Relaxed surfaces of Sc3Zr5N8 (R-3m)

Miller indices refer to the conventional cell with roughly a = 6.5 Å, c = 15.9 Å. A slab's termination, or an adsorbate's site, needn't be the most stable one. Unless it was free, the lattice is the bulk crystal's, which may come from another functional.

A (01-12) slab (24 N, 9 Sc and 15 Zr atoms), relaxed in r2SCAN with the first 16 atoms held:
48
Lattice="6.4334 0 0 0 6.4421 0 0 0 26.3904" pbc="T T F"
N 0 0.034 12.055
N 3.217 0.024 12.055
Sc 1.608 1.632 12.054
Sc 4.825 1.632 12.054
N 0 3.241 12.052
N 3.217 3.231 12.053
Zr 1.608 4.853 12.054
Zr 4.825 4.853 12.054
Zr 0 0.026 14.33
Sc 3.217 0.026 14.33
N 1.614 1.63 14.321
N 4.82 1.63 14.321
Zr 0 3.247 14.33
Zr 3.217 3.247 14.33
N 1.614 4.864 14.338
N 4.82 4.864 14.338
N 0 0.038 7.483
N 3.217 0.038 7.504
N 0 3.208 7.51
N 3.217 3.215 7.482
Zr 1.605 1.63 7.6
Zr 4.829 1.63 7.6
Sc 1.605 4.844 7.576
Sc 4.828 4.844 7.576
N 1.6 1.637 9.736
N 4.833 1.637 9.736
N 1.591 4.834 9.74
N 4.842 4.834 9.74
Sc 0 3.26 9.803
Zr 3.217 3.278 9.794
Zr 0 6.425 9.794
Zr 3.217 6.429 9.804
N 3.217 0.018 16.648
Zr 1.595 1.654 16.593
Zr 4.839 1.654 16.593
N 0 3.273 16.631
N 3.217 3.282 16.624
Sc 1.598 4.85 16.584
Sc 4.836 4.85 16.584
N 0 6.441 16.624
Zr 0 0.044 18.764
Zr 3.217 0.025 18.776
Zr 3.217 3.244 18.765
Sc 0 3.261 18.799
N 1.613 1.638 18.917
N 4.82 1.638 18.917
N 1.619 4.874 18.88
N 4.815 4.874 18.88
